Relaxed surfaces of CdAl2O4 (R-3)

Miller indices refer to the conventional cell with roughly a = 14.2 Å, c = 9.6 Å. A slab's termination, or an adsorbate's site, needn't be the most stable one. Unless it was free, the lattice is the bulk crystal's, which may come from another functional.

A (10-10) slab (36 Al, 18 Cd and 72 O atoms), relaxed in r2SCAN with the first 54 atoms held:
126
Lattice="9.5841 0 0 0 14.2476 0 0 0 26.9713" pbc="T T F"
Cd 2.359 9.889 11.157
Al 8.784 10.071 11.187
O 3.983 2.494 11.303
Al 5.587 10.02 11.313
O 8.795 11.823 11.263
O 7.178 2.206 11.389
Al 3.997 4.228 11.545
O 2.406 12.042 11.469
O 0.789 2.424 11.596
O 5.601 11.754 11.555
Al 0.8 4.177 11.671
Cd 7.225 4.359 11.701
O 2.407 4.776 12.103
O 5.278 4.741 12.612
O 5.931 0.031 12.828
O 9.125 4.757 12.759
O 9.125 9.459 12.814
O 2.083 0.167 12.887
Al 7.19 1.264 12.869
O 5.278 9.34 12.901
Cd 4.03 1.147 13.011
Al 0.802 1.348 12.976
O 2.407 8.881 13.125
Al 5.589 12.565 13.111
Al 2.393 12.7 13.092
O 8.797 0.59 13.172
Cd 8.749 12.629 13.284
Cd 7.225 8.742 13.688
O 7.177 6.534 13.799
O 3.982 12.49 13.846
Al 3.997 8.672 13.879
Al 0.8 8.807 13.86
Al 5.587 5.776 13.995
Cd 2.359 5.977 13.96
Al 8.784 5.86 14.102
O 4.306 6.957 14.084
O 0.459 7.092 14.144
O 1.112 12.032 14.07
O 6.848 2.366 14.212
O 6.848 11.913 14.158
O 1.112 2.383 14.359
O 3.982 2.347 14.868
Cd 8.749 2.765 15.27
Al 5.589 2.947 15.3
Al 2.393 2.896 15.426
O 5.601 4.699 15.376
O 0.789 9.618 15.416
O 3.983 9.329 15.502
O 8.795 4.918 15.582
O 2.406 4.63 15.668
O 7.178 9.548 15.708
Al 0.802 11.352 15.658
Al 7.19 11.301 15.784
Cd 4.03 11.482 15.814
Cd 7.868 7.877 7.427
O 0.346 8.764 7.445
O 6.728 9.507 7.485
O 3.461 9.494 7.623
Cd 0.943 10.662 8.02
O 9.175 6.361 8.31
O 5.194 7.118 8.386
Al 3.826 8.154 8.629
Al 4.082 10.769 8.593
Al 7.075 10.645 8.688
O 5.59 11.618 8.726
O 8.542 11.641 8.66
O 2.637 2.685 8.826
Al 0.716 7.779 8.824
O 2.655 11.784 8.819
O 8.4 2.965 8.917
Cd 2.395 4.88 8.957
O 2.376 7.182 9.007
O 5.585 1.732 9.063
Al 8.699 4.773 9.061
Al 5.599 5.8 9.313
Cd 0.758 1.786 9.473
Al 3.949 1.81 9.665
Al 7.208 1.79 9.663
O 7.152 5.297 9.724
O 0.785 13.774 9.701
O 7.678 0.033 9.759
Al 8.824 12.944 9.838
Cd 5.616 13.47 9.924
O 3.576 0.067 9.96
O 4.33 4.94 9.988
Al 2.357 13.067 10.009
O 0.516 4.747 10.071
O 4.295 9.492 10.085
O 0.448 9.122 10.188
O 7.157 9.756 10.467
O 8.816 11.615 16.505
O 5.942 12.249 16.783
O 5.873 2.377 16.9
O 2.095 11.879 16.887
O 2.059 2.184 16.983
O 2.814 7.057 17.011
Cd 0.774 7.902 17.047
Al 4.032 8.305 16.962
Al 7.149 8.427 17.133
O 8.821 1.827 17.248
O 8.296 7.091 17.212
Al 2.44 5.313 17.307
Al 8.766 5.334 17.308
O 5.605 7.597 17.271
Cd 5.631 5.338 17.498
Al 0.79 1.324 17.658
Al 7.274 2.351 17.911
O 0.804 5.392 17.908
Cd 3.994 2.244 18.015
O 4.013 14.189 17.964
O 7.574 4.158 18.054
O 3.752 4.439 18.145
Al 5.674 13.592 18.148
O 3.735 9.588 18.153
O 0.799 9.753 18.245
O 7.431 9.73 18.311
Al 8.898 10.727 18.284
Al 2.563 13.217 18.343
Al 2.308 10.602 18.378
O 1.195 0.006 18.585
O 6.798 0.763 18.662
Cd 5.447 10.71 18.951
O 2.929 11.877 19.348
O 9.246 11.865 19.486
O 6.043 12.608 19.526
Cd 8.106 13.495 19.544
